Relaxed surfaces of Ga3AlO6 (P-1)

Miller indices refer to the conventional cell with roughly a = 6.1 Å, b = 6.3 Å, c = 6.6 Å, alpha = 71.4°, beta = 62.5°, gamma = 76.1°. A slab's termination, or an adsorbate's site, needn't be the most stable one. Unless it was free, the lattice is the bulk crystal's, which may come from another functional.

A (010) slab (4 Al, 12 Ga and 24 O atoms), relaxed in RPBE:
40
Lattice="6.1341 0 0 -3.0645 5.878 0 0 0 24.2305" pbc="T T F"
O -1.476 4.6 7.045
O 1.49 4.599 7.035
O 1.608 1.218 7.066
O 4.538 1.22 7.061
Ga 3.073 5.853 7.306
Al 0.01 5.838 7.356
Ga 1.556 2.916 7.924
Ga 4.591 2.914 7.928
O 0.008 2.901 8.997
O 3.072 2.956 9.06
O 0.018 5.791 9.197
O 3.066 5.848 9.238
Ga -1.515 5.855 10.254
Ga 1.532 5.853 10.29
Ga 0.01 2.815 10.974
Al 3.07 2.864 10.989
O 1.604 1.633 11.094
O 4.544 1.645 11.11
O -1.569 4.206 11.188
O 1.586 4.209 11.227
O 0.055 3.032 13.043
O 3.034 3.028 13.003
O 0.077 5.593 13.121
O 3.016 5.604 13.137
Al 1.55 4.373 13.241
Ga -1.524 4.422 13.256
Ga 3.089 1.384 13.94
Ga 0.002 1.382 13.977
O 1.554 1.389 14.992
O 4.603 1.446 15.033
O -1.522 4.336 15.233
O 1.549 4.282 15.171
Ga 0.029 4.323 16.302
Ga 3.065 4.321 16.306
Ga 1.548 1.384 16.924
Al 4.61 1.399 16.875
O -0.057 0.141 17.164
O 3.147 0.139 17.17
O -0.037 2.637 17.186
O 3.13 2.638 17.195

A (010) slab with H added as an adsorbate (4 Al, 12 Ga, 1 H and 24 O atoms, net moment 0.3 μB), relaxed in RPBE with the first 26 atoms held:
41
Lattice="6.1341 0 0 -3.0645 5.878 0 0 0 24.2305" pbc="T T F"
O 1.608 1.218 5.816
O 4.538 1.22 5.811
O -1.476 4.6 5.795
O 1.49 4.599 5.785
Al 0.01 5.838 6.106
Ga 3.073 5.853 6.056
Ga 1.556 2.916 6.674
Ga 4.591 2.914 6.678
O 0.008 2.901 7.747
O 3.072 2.956 7.81
O 0.018 5.791 7.947
O 3.066 5.848 7.988
Ga -1.515 5.855 9.004
Ga 1.532 5.853 9.04
Ga 0.01 2.815 9.724
Al 3.07 2.864 9.739
O 1.604 1.633 9.844
O 4.544 1.645 9.86
O -1.569 4.206 9.938
O 1.586 4.209 9.977
O 0.055 3.032 11.793
O 3.034 3.028 11.753
O 0.077 5.593 11.871
O 3.016 5.604 11.887
Ga -1.524 4.422 12.006
Al 1.55 4.373 11.991
Ga 0.007 1.394 12.73
Ga 3.067 1.378 12.7
O 1.546 1.386 13.811
O 4.592 1.455 13.821
O 1.536 4.243 13.916
O -1.49 4.334 13.985
Ga 3.069 4.399 14.948
Ga 0.042 4.302 15.113
Al 4.667 1.334 15.644
Ga 1.462 1.257 15.786
O 6.008 0.059 16.002
O 3.19 0.168 15.962
O -0.07 2.611 16.013
O 3.305 2.795 16.119
H 3.338 3.071 17.055
